Computed properties of K2ReF4Cl2 (P4/mmm)

The formula and the starting structure were drawn at random, so another structure may well be more stable.

The geometry is from PBE (GPAW, 600 eV cutoff) under symmetry constraints. Values from the machine-learned potential SevenNet-l3i5 follow a separate relaxation.

Computing times, on virtual CPUs of a shared server
Method | k-points | One run
PBE (GPAW) | 8×8×3 | 2.4 min on 6 CPUs
SevenNet-l3i5 | n/a | under 1 s on 1 CPU
One run is the wall time to compute the 9-atom cell from scratch, at fixed geometry with those k-points, plus any analysis of its bands, orbitals and charges, which differs between methods.

A machine-learned potential finds that this structure, once disturbed, distorts and gains at least 106 meV per atom. The density of states is a broadened average over interpolated bands, and can be 20% or more from the value at the Fermi level itself. PBE often misses the gap of magnetic compounds like this one. The spins were started parallel, and another order may lie lower.

The crystal is tetragonal (P4/mmm). Its primitive cell in JSON:
{"lattice_angstrom": [[4.3312, 0.0, 0.0], [0.0, 4.3312, 0.0], [0.0, 0.0, 10.7467]], "species": ["F", "F", "F", "F", "Cl", "Cl", "K", "K", "Re"], "fractional": [[0.0, 0.0, 0.318], [0.0, 0.0, 0.682], [0.0, 0.5, 0.5], [0.5, 0.0, 0.5], [0.5, 0.0, 0.0], [0.0, 0.5, 0.0], [0.5, 0.5, 0.8031], [0.5, 0.5, 0.1969], [0.0, 0.0, 0.5]]}

At 0 K, local-orbital PBE in the program SIESTA finds a vibration that is very soft or unstable.

Method | Formation energy (eV/atom) | Spin moment per atom (μB) | Volume per atom (Å³) | Density of states at E_F (states/eV per atom)
PBE | −1.662 | 0.39 | 22.40 | 0.36
SevenNet-l3i5 | −1.697 | n/a | 21.47 | n/a

It has no band gap in PBE, and the states at the Fermi level are mainly Cl p and Re d. With 10×10×4 k-points in place of 8×8×3, PBE gives a density of states at E_F of 0.39 states/eV per atom.